Relaxed structures from a DFT study of Ru(cyclo[CH2CHCHCHCHCH])(C6H6) adsorbed on Al-terminated RuAl(100)

They can include metastable forms and reference structures, such as a clean host or a free molecule. Learned potentials proposed many of the starting structures, and made any amorphous part.

A slab (Al72C12H13Ru55), relaxed in rev-vdW-DF2 with the first 72 atoms held:
152
Lattice="12.6974 0 0 0 12.6974 0 0 0 27.5" pbc="T T F"
Al 0 0 6
Al 4.233 0 6
Al 8.465 0 6
Al 2.116 2.116 6
Al 6.349 2.116 6
Al 10.581 2.116 6
Al 0 4.233 6
Al 4.233 4.233 6
Al 8.465 4.233 6
Al 2.116 6.349 6
Al 6.349 6.349 6
Al 10.581 6.349 6
Al 0 8.465 6
Al 4.233 8.465 6
Al 8.465 8.465 6
Al 2.116 10.581 6
Al 6.349 10.581 6
Al 10.581 10.581 6
Ru 2.116 0 7.496
Ru 6.349 0 7.496
Ru 10.581 0 7.496
Ru 0 2.116 7.496
Ru 4.233 2.116 7.496
Ru 8.465 2.116 7.496
Ru 2.116 4.233 7.496
Ru 6.349 4.233 7.496
Ru 10.581 4.233 7.496
Ru 0 6.349 7.496
Ru 4.233 6.349 7.496
Ru 8.465 6.349 7.496
Ru 2.116 8.465 7.496
Ru 6.349 8.465 7.496
Ru 10.581 8.465 7.496
Ru 0 10.581 7.496
Ru 4.233 10.581 7.496
Ru 8.465 10.581 7.496
Al 0 0 8.993
Al 4.233 0 8.993
Al 8.465 0 8.993
Al 2.116 2.116 8.993
Al 6.349 2.116 8.993
Al 10.581 2.116 8.993
Al 0 4.233 8.993
Al 4.233 4.233 8.993
Al 8.465 4.233 8.993
Al 2.116 6.349 8.993
Al 6.349 6.349 8.993
Al 10.581 6.349 8.993
Al 0 8.465 8.993
Al 4.233 8.465 8.993
Al 8.465 8.465 8.993
Al 2.116 10.581 8.993
Al 6.349 10.581 8.993
Al 10.581 10.581 8.993
Ru 2.116 0 10.489
Ru 6.349 0 10.489
Ru 10.581 0 10.489
Ru 0 2.116 10.489
Ru 4.233 2.116 10.489
Ru 8.465 2.116 10.489
Ru 2.116 4.233 10.489
Ru 6.349 4.233 10.489
Ru 10.581 4.233 10.489
Ru 0 6.349 10.489
Ru 4.233 6.349 10.489
Ru 8.465 6.349 10.489
Ru 2.116 8.465 10.489
Ru 6.349 8.465 10.489
Ru 10.581 8.465 10.489
Ru 0 10.581 10.489
Ru 4.233 10.581 10.489
Ru 8.465 10.581 10.489
Al 0 0.009 11.948
Al 8.466 -0.001 11.949
Al 2.112 6.372 11.949
Al 4.231 12.694 11.943
Al 2.114 2.129 11.965
Al 6.359 2.122 11.95
Al 10.581 2.123 11.956
Al 4.25 4.236 11.961
Al 8.464 4.236 11.97
Al 12.691 4.236 11.971
Al 6.331 6.352 11.978
Al 10.584 6.353 11.971
Al 4.234 8.436 11.979
Al -0.001 8.453 11.971
Al 8.465 8.461 11.974
Al 2.116 10.574 11.961
Al 6.359 10.57 11.951
Al 10.57 10.572 11.951
Ru 2.117 0.015 13.519
Ru 10.577 -0.001 13.514
Ru 0.017 2.144 13.51
Ru 4.232 2.13 13.472
Ru 8.466 2.114 13.533
Ru 2.138 4.302 13.472
Ru 0.04 6.326 13.523
Ru 8.461 6.351 13.533
Ru 2.116 8.437 13.464
Ru 4.241 10.563 13.476
Ru 8.465 10.578 13.535
Ru 12.684 10.575 13.475
Ru 6.355 12.69 13.512
Ru 6.32 4.232 13.554
Ru 10.605 4.234 13.552
Ru 4.152 6.29 13.567
Ru 6.304 8.464 13.576
Ru 10.623 8.469 13.576
Al 0.007 0.013 14.736
Al 4.229 0.011 14.724
Al 6.322 2.11 14.761
Al 10.606 2.117 14.766
Al 2.142 2.165 14.842
Al 8.462 4.235 14.773
Al 6.295 6.34 14.778
Al 10.625 6.347 14.777
Al 8.463 8.46 14.775
Al 2.111 10.595 14.779
Al 6.333 10.581 14.784
Al 10.597 10.588 14.784
Al 8.466 12.696 14.776
Al 4.13 8.421 14.931
Al 0.109 8.455 14.93
Al 0.071 4.234 14.97
Al 4.182 4.175 15.027
Al 2.052 6.408 15.218
Ru 2.147 8.853 16.493
C 2.703 2.649 17.039
C 3.684 3.783 16.987
C 0.74 4.19 16.974
C 1.705 5.374 17.02
C 1.336 2.888 17.149
H 3.063 1.644 17.289
H 0.672 2.038 17.348
H 1.826 11.786 17.422
H 4.614 3.48 17.505
H 12.515 4.306 17.566
H 3.751 5.871 17.589
H 1.206 6.168 17.588
H 4.149 10.855 17.616
C 3.057 5.013 17.657
C 1.974 10.75 17.744
C 3.291 10.231 17.876
H 12.541 10.318 17.893
C 0.854 9.929 18.029
C 3.487 8.905 18.355
H 4.497 8.515 18.485
C 1.057 8.598 18.495
H 2.911 4.798 18.742
H 0.198 7.967 18.729
C 2.37 8.11 18.705
H 2.52 7.102 19.087

A slab (Al72C12H13Ru55), relaxed in rev-vdW-DF2 with the first 72 atoms held:
152
Lattice="12.6974 0 0 0 12.6974 0 0 0 27.5" pbc="T T F"
Al 0 0 6
Al 4.233 0 6
Al 8.465 0 6
Al 2.116 2.116 6
Al 6.349 2.116 6
Al 10.581 2.116 6
Al 0 4.233 6
Al 4.233 4.233 6
Al 8.465 4.233 6
Al 2.116 6.349 6
Al 6.349 6.349 6
Al 10.581 6.349 6
Al 0 8.465 6
Al 4.233 8.465 6
Al 8.465 8.465 6
Al 2.116 10.581 6
Al 6.349 10.581 6
Al 10.581 10.581 6
Ru 2.116 0 7.496
Ru 6.349 0 7.496
Ru 10.581 0 7.496
Ru 0 2.116 7.496
Ru 4.233 2.116 7.496
Ru 8.465 2.116 7.496
Ru 2.116 4.233 7.496
Ru 6.349 4.233 7.496
Ru 10.581 4.233 7.496
Ru 0 6.349 7.496
Ru 4.233 6.349 7.496
Ru 8.465 6.349 7.496
Ru 2.116 8.465 7.496
Ru 6.349 8.465 7.496
Ru 10.581 8.465 7.496
Ru 0 10.581 7.496
Ru 4.233 10.581 7.496
Ru 8.465 10.581 7.496
Al 0 0 8.993
Al 4.233 0 8.993
Al 8.465 0 8.993
Al 2.116 2.116 8.993
Al 6.349 2.116 8.993
Al 10.581 2.116 8.993
Al 0 4.233 8.993
Al 4.233 4.233 8.993
Al 8.465 4.233 8.993
Al 2.116 6.349 8.993
Al 6.349 6.349 8.993
Al 10.581 6.349 8.993
Al 0 8.465 8.993
Al 4.233 8.465 8.993
Al 8.465 8.465 8.993
Al 2.116 10.581 8.993
Al 6.349 10.581 8.993
Al 10.581 10.581 8.993
Ru 2.116 0 10.489
Ru 6.349 0 10.489
Ru 10.581 0 10.489
Ru 0 2.116 10.489
Ru 4.233 2.116 10.489
Ru 8.465 2.116 10.489
Ru 2.116 4.233 10.489
Ru 6.349 4.233 10.489
Ru 10.581 4.233 10.489
Ru 0 6.349 10.489
Ru 4.233 6.349 10.489
Ru 8.465 6.349 10.489
Ru 2.116 8.465 10.489
Ru 6.349 8.465 10.489
Ru 10.581 8.465 10.489
Ru 0 10.581 10.489
Ru 4.233 10.581 10.489
Ru 8.465 10.581 10.489
Al 4.227 8.455 11.946
Al 6.337 10.576 11.947
Al 10.6 10.579 11.948
Al 0.008 0.005 11.967
Al 4.234 0.005 11.969
Al 8.474 0.027 11.957
Al 2.122 2.107 11.963
Al 6.352 2.116 11.97
Al 10.582 2.119 11.961
Al 4.238 4.22 11.958
Al 12.694 4.234 11.953
Al 8.461 4.251 11.976
Al 2.11 6.35 11.95
Al 6.359 6.332 11.97
Al 10.571 6.354 11.966
Al 8.466 8.451 11.972
Al 12.681 8.463 11.961
Al 2.112 10.586 11.954
Ru 8.463 10.599 13.421
Ru 10.557 0.008 13.547
Ru 0.008 2.121 13.532
Ru 4.254 2.09 13.533
Ru 8.464 2.112 13.536
Ru 2.109 4.23 13.52
Ru 10.581 4.243 13.531
Ru 4.226 6.336 13.51
Ru 12.688 6.351 13.533
Ru 2.106 8.46 13.535
Ru 6.354 8.48 13.506
Ru 0.01 10.584 13.51
Ru 4.229 10.576 13.475
Ru 6.373 12.68 13.453
Ru 6.349 4.195 13.559
Ru 8.458 6.402 13.588
Ru 10.533 8.472 13.567
Ru 2.157 12.694 13.575
Al 4.246 8.467 14.735
Al 10.572 10.596 14.734
Al 2.146 2.117 14.785
Al 10.574 2.12 14.779
Al 4.224 4.21 14.76
Al 8.461 4.242 14.775
Al 12.695 4.233 14.782
Al 2.116 6.343 14.772
Al 6.333 6.354 14.771
Al 10.573 6.362 14.804
Al 12.665 8.478 14.768
Al 2.134 10.576 14.779
Al 6.349 10.6 14.843
Al 0.002 12.694 14.763
Al 6.389 1.986 14.895
Al 4.347 12.637 14.916
Al 8.427 12.658 14.936
Al 8.384 8.624 15.021
H 5.659 2.791 16.526
Ru 6.408 12.511 16.55
H 10.014 10.491 16.67
C 8.021 9.515 16.91
H 5.796 9.467 16.977
H 3.926 1.196 17.05
C 6.631 10.177 17.09
C 5.976 1.963 17.217
C 9.092 10.524 17.324
C 8.579 11.961 17.43
H 9.367 0.021 17.553
C 4.866 1.101 17.614
H 8.033 8.662 17.618
H 7.634 3.2 17.962
C 6.442 11.104 18.178
C 6.832 2.516 18.257
H 9.527 10.257 18.307
C 7.474 12.074 18.345
H 5.576 11.064 18.84
C 4.68 0.851 19.023
H 7.441 0.116 19.142
H 3.817 0.256 19.334
C 6.602 2.245 19.574
C 5.512 1.393 19.964
H 7.238 2.688 20.343
H 5.331 1.21 21.025

A slab (Al72C12H13Ru55), relaxed in rev-vdW-DF2 with the first 72 atoms held:
152
Lattice="12.6974 0 0 0 12.6974 0 0 0 27.5" pbc="T T F"
Al 0 0 6
Al 4.233 0 6
Al 8.465 0 6
Al 2.116 2.116 6
Al 6.349 2.116 6
Al 10.581 2.116 6
Al 0 4.233 6
Al 4.233 4.233 6
Al 8.465 4.233 6
Al 2.116 6.349 6
Al 6.349 6.349 6
Al 10.581 6.349 6
Al 0 8.465 6
Al 4.233 8.465 6
Al 8.465 8.465 6
Al 2.116 10.581 6
Al 6.349 10.581 6
Al 10.581 10.581 6
Ru 2.116 0 7.496
Ru 6.349 0 7.496
Ru 10.581 0 7.496
Ru 0 2.116 7.496
Ru 4.233 2.116 7.496
Ru 8.465 2.116 7.496
Ru 2.116 4.233 7.496
Ru 6.349 4.233 7.496
Ru 10.581 4.233 7.496
Ru 0 6.349 7.496
Ru 4.233 6.349 7.496
Ru 8.465 6.349 7.496
Ru 2.116 8.465 7.496
Ru 6.349 8.465 7.496
Ru 10.581 8.465 7.496
Ru 0 10.581 7.496
Ru 4.233 10.581 7.496
Ru 8.465 10.581 7.496
Al 0 0 8.993
Al 4.233 0 8.993
Al 8.465 0 8.993
Al 2.116 2.116 8.993
Al 6.349 2.116 8.993
Al 10.581 2.116 8.993
Al 0 4.233 8.993
Al 4.233 4.233 8.993
Al 8.465 4.233 8.993
Al 2.116 6.349 8.993
Al 6.349 6.349 8.993
Al 10.581 6.349 8.993
Al 0 8.465 8.993
Al 4.233 8.465 8.993
Al 8.465 8.465 8.993
Al 2.116 10.581 8.993
Al 6.349 10.581 8.993
Al 10.581 10.581 8.993
Ru 2.116 0 10.489
Ru 6.349 0 10.489
Ru 10.581 0 10.489
Ru 0 2.116 10.489
Ru 4.233 2.116 10.489
Ru 8.465 2.116 10.489
Ru 2.116 4.233 10.489
Ru 6.349 4.233 10.489
Ru 10.581 4.233 10.489
Ru 0 6.349 10.489
Ru 4.233 6.349 10.489
Ru 8.465 6.349 10.489
Ru 2.116 8.465 10.489
Ru 6.349 8.465 10.489
Ru 10.581 8.465 10.489
Ru 0 10.581 10.489
Ru 4.233 10.581 10.489
Ru 8.465 10.581 10.489
Al 6.367 10.594 11.945
Al 4.228 0.009 11.958
Al 2.121 2.11 11.961
Al 6.345 2.133 11.96
Al 10.581 2.116 11.953
Al 4.234 4.229 11.97
Al 8.46 4.243 11.963
Al 12.696 4.231 11.952
Al 2.115 6.345 11.956
Al 6.348 6.336 11.964
Al 10.573 6.357 11.965
Al 4.221 8.448 11.951
Al 8.484 8.466 11.972
Al 12.684 8.47 11.973
Al 2.103 10.576 11.961
Al 10.59 10.575 11.976
Al 0.003 12.691 11.961
Al 8.476 12.693 11.957
Ru 6.355 8.472 13.439
Ru 4.241 10.558 13.392
Ru 6.353 0.007 13.48
Ru 10.592 0.002 13.527
Ru 0.001 2.113 13.534
Ru 8.467 2.12 13.536
Ru 2.111 4.227 13.522
Ru 10.58 4.233 13.526
Ru 6.345 4.258 13.548
Ru 12.691 6.345 13.529
Ru 4.232 6.385 13.541
Ru 8.442 6.385 13.549
Ru 2.129 8.461 13.519
Ru 8.45 10.562 13.549
Ru 2.128 12.674 13.517
Ru 4.23 2.081 13.565
Ru 10.545 8.466 13.572
Ru 0.035 10.58 13.567
Al 2.117 2.094 14.783
Al 6.347 2.119 14.771
Al 10.582 2.114 14.781
Al 0.001 4.233 14.779
Al 4.226 4.237 14.758
Al 8.459 4.261 14.768
Al 2.122 6.354 14.771
Al 10.558 6.351 14.781
Al 0.001 8.461 14.774
Al 6.288 10.58 14.816
Al 10.581 10.585 14.781
Al 0.025 12.693 14.79
Al 8.455 12.679 14.758
Al 6.315 6.421 14.861
Al 4.277 8.535 14.925
Al 2.241 10.543 14.889
Al 4.266 12.594 14.86
Al 8.371 8.497 15.017
Ru 4.384 10.626 16.437
H 2.937 0.335 17.012
C 5.744 7.124 17.105
C 7.877 8.403 17.105
C 7.127 7.168 17.188
H 7.415 10.553 17.15
H 5.232 6.17 17.264
H 7.668 6.222 17.294
C 4.935 8.353 17.311
H 8.881 8.29 17.546
C 3.502 12.299 17.607
H 5.334 0.784 17.72
C 7.136 9.63 17.7
H 3.962 8.137 17.767
C 5.617 9.52 17.808
H 1.8 10.957 17.908
C 4.746 -0.001 18.204
C 2.784 11.252 18.283
H 7.516 9.813 18.726
H 5.24 9.895 18.766
C 5.132 12.229 19.458
C 3.17 10.821 19.561
H 6.064 12.588 19.899
H 2.557 10.083 20.083
C 4.333 11.311 20.16
H 4.62 10.982 21.159

A slab (Al72C12H13Ru55), relaxed in rev-vdW-DF2 with the first 72 atoms held:
152
Lattice="12.6974 0 0 0 12.6974 0 0 0 27.5" pbc="T T F"
Al 0 0 6
Al 4.233 0 6
Al 8.465 0 6
Al 2.116 2.116 6
Al 6.349 2.116 6
Al 10.581 2.116 6
Al 0 4.233 6
Al 4.233 4.233 6
Al 8.465 4.233 6
Al 2.116 6.349 6
Al 6.349 6.349 6
Al 10.581 6.349 6
Al 0 8.465 6
Al 4.233 8.465 6
Al 8.465 8.465 6
Al 2.116 10.581 6
Al 6.349 10.581 6
Al 10.581 10.581 6
Ru 2.116 0 7.496
Ru 6.349 0 7.496
Ru 10.581 0 7.496
Ru 0 2.116 7.496
Ru 4.233 2.116 7.496
Ru 8.465 2.116 7.496
Ru 2.116 4.233 7.496
Ru 6.349 4.233 7.496
Ru 10.581 4.233 7.496
Ru 0 6.349 7.496
Ru 4.233 6.349 7.496
Ru 8.465 6.349 7.496
Ru 2.116 8.465 7.496
Ru 6.349 8.465 7.496
Ru 10.581 8.465 7.496
Ru 0 10.581 7.496
Ru 4.233 10.581 7.496
Ru 8.465 10.581 7.496
Al 0 0 8.993
Al 4.233 0 8.993
Al 8.465 0 8.993
Al 2.116 2.116 8.993
Al 6.349 2.116 8.993
Al 10.581 2.116 8.993
Al 0 4.233 8.993
Al 4.233 4.233 8.993
Al 8.465 4.233 8.993
Al 2.116 6.349 8.993
Al 6.349 6.349 8.993
Al 10.581 6.349 8.993
Al 0 8.465 8.993
Al 4.233 8.465 8.993
Al 8.465 8.465 8.993
Al 2.116 10.581 8.993
Al 6.349 10.581 8.993
Al 10.581 10.581 8.993
Ru 2.116 0 10.489
Ru 6.349 0 10.489
Ru 10.581 0 10.489
Ru 0 2.116 10.489
Ru 4.233 2.116 10.489
Ru 8.465 2.116 10.489
Ru 2.116 4.233 10.489
Ru 6.349 4.233 10.489
Ru 10.581 4.233 10.489
Ru 0 6.349 10.489
Ru 4.233 6.349 10.489
Ru 8.465 6.349 10.489
Ru 2.116 8.465 10.489
Ru 6.349 8.465 10.489
Ru 10.581 8.465 10.489
Ru 0 10.581 10.489
Ru 4.233 10.581 10.489
Ru 8.465 10.581 10.489
Al 2.104 10.6 11.945
Al 0.005 0.011 11.957
Al 4.231 0.019 11.972
Al 2.123 2.125 11.976
Al 6.34 2.108 11.965
Al 10.582 2.116 11.953
Al 0.006 4.236 11.961
Al 4.227 4.219 11.973
Al 8.467 4.231 11.952
Al 2.121 6.335 11.961
Al 6.352 6.347 11.956
Al 10.587 6.353 11.961
Al 4.25 8.453 11.951
Al 8.468 8.467 11.97
Al 12.688 8.46 11.958
Al 6.362 10.58 11.964
Al 10.564 10.577 11.96
Al 8.455 12.692 11.963
Ru 2.14 8.473 13.392
Ru 4.226 10.587 13.44
Ru 10.577 0.003 13.536
Ru 8.464 2.115 13.526
Ru 12.695 2.127 13.527
Ru 6.352 4.226 13.529
Ru 10.584 4.233 13.534
Ru 8.471 6.343 13.522
Ru 0.023 6.36 13.517
Ru 4.236 6.362 13.519
Ru 6.312 8.464 13.541
Ru 8.439 10.577 13.549
Ru 12.691 10.585 13.479
Ru 2.135 12.682 13.548
Ru 6.312 12.674 13.549
Ru 4.231 2.08 13.572
Ru 2.117 4.267 13.567
Ru 10.617 8.462 13.565
Al 2.112 2.116 14.781
Al 6.347 2.093 14.781
Al 10.583 2.117 14.781
Al 4.236 4.234 14.774
Al 8.465 4.233 14.779
Al 0.004 4.257 14.79
Al 10.604 6.35 14.783
Al 6.343 6.354 14.771
Al 8.461 8.459 14.759
Al 2.117 10.52 14.816
Al 10.578 10.58 14.771
Al 0.018 12.688 14.758
Al 8.436 12.691 14.768
Al 2.154 6.473 14.889
Al 0.104 8.499 14.859
Al 4.162 8.51 14.926
Al 6.276 10.548 14.862
Al 4.201 12.604 15.017
Ru 2.072 8.617 16.439
H 12.374 7.155 17.012
C 5.571 9.976 17.105
H 2.144 11.651 17.148
C 4.295 12.111 17.104
C 5.529 11.358 17.188
C 4.341 9.168 17.311
H 6.524 9.462 17.263
H 6.476 11.898 17.295
H 4.411 0.417 17.547
C 0.403 7.728 17.608
H 11.906 9.552 17.703
C 3.067 11.372 17.699
H 4.556 8.195 17.768
C 3.176 9.853 17.809
H 1.754 6.036 17.925
C 12.693 8.973 18.194
C 1.451 7.02 18.293
H 2.883 11.753 18.724
H 2.8 9.478 18.768
C 0.456 9.371 19.447
C 1.873 7.417 19.571
H 0.09 10.304 19.88
H 2.611 6.811 20.101
C 1.374 8.581 20.159
H 1.697 8.876 21.158
